Relaxed structures: I41/amd Sn(101) on Fm-3m YB12(110)

4 cells of Sn(101) on 2 of YB12(110), with [13-1] along [1-1-2]; the film is strained by +4.3% and −2.1% in the plane and −0.6% along its normal. The learned potential PET-MAD placed the film on the substrate, for up to three pairs of terminations. DFT then relaxed up to 6 Å on each side of the interface, with the rest of the substrate held and the rest of the film rigid, and the same atoms of each slab alone.

The interface (B96Sn40Y8), relaxed in r2SCAN+rVV10:
144
Lattice="5.2946 7.4878 0 -5.2946 7.4878 0 0 0 36" pbc="T T F"
B 0.911 2.871 6.53
B 0.915 4.621 6.532
B 0.911 10.358 6.53
B 0.915 12.109 6.532
B -0.611 2.211 6.71
B -0.608 5.283 6.708
B -3.087 7.486 6.691
B 2.208 7.486 6.691
B -0.611 9.699 6.71
B -0.608 12.771 6.708
B -1.705 6.464 7.134
B 3.59 6.464 7.134
B -1.706 8.517 7.141
B 3.589 8.517 7.141
B -3.555 8.965 7.244
B 1.74 8.965 7.244
B -3.548 6.008 7.254
B 1.747 6.008 7.254
B -0.262 3.746 7.438
B -0.262 11.234 7.438
B -4.327 7.486 8.042
B 0.968 7.486 8.042
B -0.756 7.487 8.181
B 4.539 7.487 8.181
Y 2.646 3.742 8.262
Y 2.646 11.229 8.262
B -3.509 6.155 9.07
B 1.786 6.155 9.07
B -1.732 6.272 9.074
B 3.562 6.272 9.074
B -1.728 8.703 9.079
B 3.567 8.703 9.079
B -3.508 8.819 9.066
B 1.786 8.819 9.066
B -0.144 3.745 9.163
B -0.144 11.233 9.163
B 0.889 2.505 9.942
B 0.887 4.986 9.944
B -2.718 7.488 9.94
B 2.577 7.488 9.94
B 0.889 9.992 9.942
B 0.887 12.474 9.944
B -0.895 2.414 9.981
B -0.899 5.075 9.979
B -0.895 9.901 9.981
B -0.899 12.563 9.979
Y 0 0 10.832
B -1.789 3.744 10.832
B 1.789 3.744 10.832
Y 0 7.488 10.832
B -1.789 11.232 10.832
B 1.789 11.232 10.832
B 0.881 2.497 11.747
B 0.879 4.986 11.747
B -2.687 7.489 11.69
B 2.619 7.487 11.684
B 0.875 9.988 11.742
B 0.881 12.478 11.75
B -0.918 2.495 11.768
B -0.917 4.988 11.766
B -0.921 9.988 11.77
B -0.919 12.484 11.765
B -3.562 6.202 12.596
B -1.791 6.201 12.584
B 1.731 6.203 12.576
B 3.504 6.201 12.595
B -3.569 8.771 12.591
B -1.799 8.785 12.597
B 1.73 8.774 12.579
B 3.503 8.777 12.593
B -0.006 3.736 12.681
B -0.012 11.236 12.678
Y 2.619 3.748 13.445
B -4.482 7.489 13.395
B -0.896 7.495 13.386
B 0.824 7.488 13.376
B 4.407 7.488 13.396
Y 2.634 11.229 13.426
B 0.02 3.721 14.447
B -3.6 6.335 14.417
B -1.78 6.27 14.361
B 1.714 6.296 14.369
B 3.526 6.301 14.399
B -3.598 8.636 14.419
B -1.788 8.708 14.389
B 1.708 8.683 14.371
B 3.52 8.674 14.396
B 0.01 11.254 14.437
B -0.902 2.384 15.247
B -0.903 5.089 15.234
B 0.822 5.108 15.232
B -0.897 9.912 15.247
B 0.836 9.884 15.245
B 0.821 2.349 15.299
B -2.63 7.471 15.294
B 2.608 7.486 15.289
B -0.921 12.584 15.28
B 0.808 12.612 15.274
B -1.808 3.769 15.828
B 1.737 11.189 15.784
B 1.725 3.76 15.856
Y -0.036 7.53 15.867
B -1.829 11.293 15.867
Y 5.226 7.482 16.05
Sn 0.199 5.08 17.634
Sn -2.485 7.264 17.713
Sn 2.385 7.481 17.707
Sn -0.896 10.016 17.736
Sn 1.041 12.254 17.748
Sn 1.322 2.388 17.809
Sn -1.853 2.709 17.939
Sn 4.596 6.68 19.333
Sn 0.749 8.686 20.512
Sn -0.665 3.248 20.739
Sn -3.248 6.774 20.756
Sn -1.96 12.13 20.907
Sn -0.482 6.141 21.536
Sn -3.298 9.63 21.501
Sn 3.46 8.143 21.622
Sn 0.841 11.528 21.566
Sn -2.119 3.523 23.432
Sn 1.852 5.394 23.432
Sn -4.766 7.266 23.432
Sn -0.795 9.138 23.432
Sn 0.715 2.701 24.252
Sn -1.932 6.445 24.252
Sn 2.039 8.317 24.252
Sn -0.608 12.061 24.252
Sn 0.331 5.885 26.234
Sn 4.302 7.757 26.234
Sn -2.316 9.629 26.234
Sn 1.655 11.501 26.234
Sn -0.789 3.199 27.027
Sn 3.182 5.071 27.027
Sn -3.436 6.943 27.027
Sn 0.535 8.815 27.027
Sn 1.548 2.56 28.936
Sn -1.099 6.304 28.936
Sn 2.872 8.175 28.936
Sn 0.224 11.919 28.936
Sn -2.309 3.632 29.634
Sn 1.662 5.504 29.634
Sn -4.957 7.375 29.634
Sn -0.986 9.247 29.634

The strained slab of I41/amd Sn(101) alone (Sn40), relaxed in r2SCAN+rVV10:
40
Lattice="5.2946 7.4878 0 -5.2946 7.4878 0 0 0 25.6" pbc="T T F"
Sn 2.291 8.373 7.074
Sn 1.067 2.735 7.241
Sn -1.619 6.484 7.224
Sn -0.266 12.134 7.245
Sn 1.115 5.708 7.819
Sn 5.009 7.618 7.805
Sn -1.482 9.451 7.777
Sn 2.452 11.293 7.811
Sn -0.592 3.221 9.74
Sn 3.36 5.092 9.742
Sn -3.292 6.963 9.706
Sn 0.763 8.823 9.709
Sn -2.977 9.864 10.443
Sn -0.368 6.145 10.463
Sn 3.637 7.996 10.488
Sn 0.963 11.74 10.464
Sn -2.082 3.672 12.456
Sn 1.889 5.544 12.456
Sn -4.73 7.416 12.456
Sn -0.759 9.288 12.456
Sn 0.752 2.851 13.276
Sn -1.895 6.595 13.276
Sn 2.076 8.467 13.276
Sn -0.572 12.211 13.276
Sn 0.368 6.035 15.258
Sn 4.338 7.907 15.258
Sn -2.28 9.779 15.258
Sn 1.691 11.651 15.258
Sn -0.752 3.349 16.052
Sn 3.219 5.221 16.052
Sn -3.4 7.093 16.052
Sn 0.571 8.965 16.052
Sn 1.585 2.71 17.96
Sn -1.063 6.454 17.96
Sn 2.908 8.325 17.96
Sn 0.261 12.069 17.96
Sn -2.273 3.782 18.658
Sn 1.698 5.653 18.658
Sn -4.92 7.525 18.658
Sn -0.949 9.397 18.658

The interface (B96Sn40Y8), relaxed in r2SCAN+rVV10:
144
Lattice="5.2946 7.4878 0 -5.2946 7.4878 0 0 0 38.4" pbc="T T F"
Y -5.284 7.489 7.682
Y 0.011 7.489 7.682
B -1.731 3.742 7.87
B 1.748 3.746 7.868
B -1.731 11.23 7.87
B 1.748 11.234 7.868
B -0.851 2.389 8.355
B 0.855 2.404 8.366
B -0.851 5.099 8.359
B 0.852 5.086 8.367
B -2.673 7.49 8.385
B 2.621 7.49 8.385
B -0.851 9.877 8.355
B 0.855 9.892 8.366
B -0.851 12.587 8.359
B 0.852 12.573 8.367
B -0.015 3.744 9.242
B -3.553 6.278 9.238
B -1.733 6.311 9.227
B 1.742 6.278 9.238
B 3.562 6.311 9.227
B -3.553 8.7 9.24
B -1.733 8.666 9.228
B 1.742 8.7 9.24
B 3.562 8.666 9.228
B -0.015 11.232 9.242
B -4.43 7.489 10.248
B 0.865 7.489 10.248
Y -2.646 3.743 10.26
B -0.848 7.489 10.254
B 4.446 7.489 10.254
Y -2.646 11.23 10.26
B -0.005 3.745 10.989
B -3.529 6.189 11.045
B -1.761 6.193 11.043
B 1.765 6.189 11.045
B 3.534 6.193 11.043
B -3.532 8.786 11.048
B -1.762 8.785 11.043
B 1.763 8.786 11.048
B 3.533 8.785 11.043
B -0.005 11.233 10.989
B -0.89 2.489 11.894
B 0.889 2.492 11.894
B -0.891 5 11.894
B 0.89 4.999 11.894
B -2.648 7.488 11.915
B 2.646 7.488 11.915
B -0.89 9.976 11.894
B 0.889 9.979 11.894
B -0.891 12.488 11.894
B 0.891 12.487 11.894
B 1.783 3.747 12.825
Y -5.293 7.488 12.834
Y -0.001 7.486 12.767
B -1.785 11.231 12.822
B -1.78 3.746 12.887
B 1.775 11.229 12.89
B -0.93 2.399 13.69
B 0.883 2.478 13.695
B 0.87 4.997 13.687
B -0.888 5.085 13.666
B 2.619 7.435 13.656
B -2.619 7.548 13.66
B 0.878 9.893 13.663
B -0.874 9.973 13.677
B -0.892 12.498 13.694
B 0.918 12.577 13.687
B -0.112 3.712 14.507
B -1.708 6.326 14.545
B 1.691 8.639 14.524
B -1.702 8.764 14.549
B 0.093 11.256 14.504
B 1.699 6.222 14.552
B 3.509 6.193 14.584
B -3.486 6.296 14.601
B 3.466 8.689 14.617
B -3.511 8.79 14.581
Y -2.652 3.756 15.432
Y -2.639 11.234 15.393
B 4.436 7.432 15.464
B -4.433 7.547 15.469
B 0.862 7.445 15.749
B -0.872 7.553 15.753
B -0.197 3.55 16.215
B 0.186 11.411 16.196
B 1.692 5.979 16.313
B -1.779 6.165 16.319
B 1.769 8.841 16.262
B -1.698 9.025 16.308
B 3.502 6.263 16.449
B -3.506 8.741 16.442
B -3.51 6.498 16.483
B 3.526 8.473 16.476
B -0.75 4.99 16.905
B 0.768 12.781 17.017
B -0.869 2.248 17.149
B 0.853 2.577 17.142
B 0.857 4.617 17.111
B 2.194 7.398 17.115
B -2.207 7.625 17.119
B 0.913 10.097 17.084
B -0.814 10.359 17.122
B -0.885 12.375 17.148
Sn 2.445 10.357 18.879
Sn -1.366 7.822 19.242
Sn -0.054 13.662 19.158
Sn -0.033 1.726 19.362
Sn 1.3 4.419 19.391
Sn 1.565 7.448 19.368
Sn -1.294 10.841 19.434
Sn -2.697 5.402 20.186
Sn 3.375 6.718 21.72
Sn -3.063 8.585 21.743
Sn 0.817 10.377 21.691
Sn -0.369 4.766 21.902
Sn 3.672 9.603 22.637
Sn 2.415 4.001 22.7
Sn -0.281 7.705 22.702
Sn 1.01 13.395 22.662
Sn 0.727 1.555 24.556
Sn -1.92 5.299 24.556
Sn 2.051 7.171 24.556
Sn -0.596 10.915 24.556
Sn 0.914 4.478 25.376
Sn -1.733 8.221 25.376
Sn 2.238 10.093 25.376
Sn -0.409 13.837 25.376
Sn -0.794 2.046 27.359
Sn -3.441 5.79 27.359
Sn 0.53 7.662 27.359
Sn -2.117 11.405 27.359
Sn -0.59 4.975 28.152
Sn 3.381 6.847 28.152
Sn -3.237 8.719 28.152
Sn 0.734 10.591 28.152
Sn 1.747 4.336 30.061
Sn -0.9 8.08 30.061
Sn 3.071 9.952 30.061
Sn 0.423 13.696 30.061
Sn 0.537 1.664 30.759
Sn -2.11 5.408 30.759
Sn 1.861 7.28 30.759
Sn -0.787 11.024 30.759

The interface (B96Sn40Y8), relaxed in r2SCAN+rVV10:
144
Lattice="5.2946 7.4878 0 -5.2946 7.4878 0 0 0 38.4" pbc="T T F"
B -0.635 2.069 7.326
B -0.635 9.557 7.326
B 1.001 2.271 7.398
B 1.001 9.759 7.398
B -1.668 8.42 7.789
B 3.627 8.42 7.789
B 0.039 3.433 7.866
B 0.039 10.92 7.866
B -3.289 8.607 7.966
B 2.006 8.607 7.966
Y -2.607 3.713 8.71
Y -2.607 11.201 8.71
B -0.829 7.44 8.942
B 4.465 7.44 8.942
B -4.316 7.45 8.989
B 0.979 7.45 8.989
B -0.003 3.746 9.529
B -0.003 11.234 9.529
B -3.456 6.111 9.581
B 1.839 6.111 9.581
B -1.764 6.154 9.618
B 3.531 6.154 9.618
B -1.833 8.844 9.605
B 3.462 8.844 9.605
B -3.551 8.839 9.718
B 1.744 8.839 9.718
B 0.943 4.905 10.429
B 0.943 12.393 10.429
B -0.934 2.569 10.463
B 0.875 2.557 10.526
B -0.887 4.933 10.457
B -2.674 7.504 10.472
B 2.621 7.504 10.472
B 0.875 10.045 10.526
B -0.934 10.056 10.463
B -0.887 12.421 10.457
Y -0.001 7.483 11.394
Y -0.001 14.971 11.394
B -1.789 3.746 11.467
B 1.792 3.745 11.477
B -1.789 11.233 11.467
B 1.792 11.233 11.477
B -0.871 2.447 12.248
B 0.878 5.044 12.236
B -2.648 7.481 12.213
B 2.646 7.481 12.213
B -0.871 9.935 12.248
B 0.878 12.532 12.236
B 0.891 2.467 12.293
B -0.886 5.036 12.254
B 0.891 9.955 12.293
B -0.886 12.524 12.254
B -3.543 6.245 13.108
B -1.759 6.238 13.124
B 1.751 6.239 13.108
B 3.536 6.237 13.111
B -3.523 8.749 13.149
B -1.743 8.731 13.128
B 1.765 8.739 13.141
B 3.546 8.732 13.12
B -0.008 11.239 13.134
B -0.024 3.746 13.158
B -4.438 7.493 14.008
B -0.844 7.488 14.021
B 0.858 7.482 14.023
B 4.449 7.484 14.009
Y -2.654 11.213 14.084
Y 2.651 11.216 14.059
B -0.013 11.259 14.837
B -0.023 3.735 14.894
B 1.751 6.226 14.893
B -3.535 6.268 14.9
B -1.746 6.257 14.914
B 3.539 6.252 14.889
B -3.554 8.736 14.941
B -1.738 8.731 14.929
B 1.75 8.732 14.925
B 3.56 8.721 14.915
B -0.866 5.044 15.737
B 0.901 5.013 15.746
B 0.875 9.956 15.737
B -0.893 12.527 15.697
B 0.862 12.549 15.692
B -0.827 2.389 15.814
B -2.642 7.521 15.845
B 2.644 7.493 15.812
B -0.868 9.95 15.779
B 0.885 2.439 15.855
B 1.787 11.266 16.533
B 1.762 3.688 16.647
B -1.782 3.778 16.571
B -1.778 11.221 16.601
Y 0.012 14.882 16.638
Y 0.017 7.372 16.66
B 0.854 4.962 17.546
B 2.708 7.423 17.524
B -0.875 12.468 17.488
B 0.885 12.45 17.494
B -0.81 4.897 17.598
B -2.64 7.349 17.556
Sn 0.173 10.287 18.061
B -1.898 5.984 18.159
Sn 3.477 9.638 18.202
B -3.588 6.165 18.378
B 1.787 6.239 18.359
B 3.571 6.178 18.364
Sn 2.495 4.026 19.015
Sn -1.743 8.473 19.446
Sn -0.022 14.329 19.949
Sn -2.704 4.549 19.98
Sn 0.714 7.005 20.294
Sn 0.095 2.357 20.457
Sn 0.748 10.598 22.026
Sn -0.552 4.967 22.063
Sn 3.172 6.811 22.104
Sn -3.08 8.554 22.151
Sn 2.248 4.039 22.93
Sn 3.468 9.675 22.927
Sn 0.838 13.485 22.937
Sn -0.27 8.009 23.054
Sn 0.622 1.618 24.829
Sn -2.025 5.362 24.829
Sn 1.946 7.234 24.829
Sn -0.702 10.978 24.829
Sn 0.809 4.54 25.649
Sn -1.838 8.284 25.649
Sn 2.133 10.156 25.649
Sn -0.515 13.9 25.649
Sn -0.899 2.108 27.631
Sn -3.547 5.852 27.631
Sn 0.424 7.724 27.631
Sn -2.223 11.468 27.631
Sn -0.695 5.038 28.424
Sn 3.276 6.91 28.424
Sn -3.343 8.782 28.424
Sn 0.628 10.654 28.424
Sn 1.642 4.399 30.333
Sn -1.006 8.143 30.333
Sn 2.965 10.015 30.333
Sn 0.318 13.759 30.333
Sn 0.432 1.727 31.031
Sn -2.216 5.471 31.031
Sn 1.755 7.343 31.031
Sn -0.892 11.087 31.031
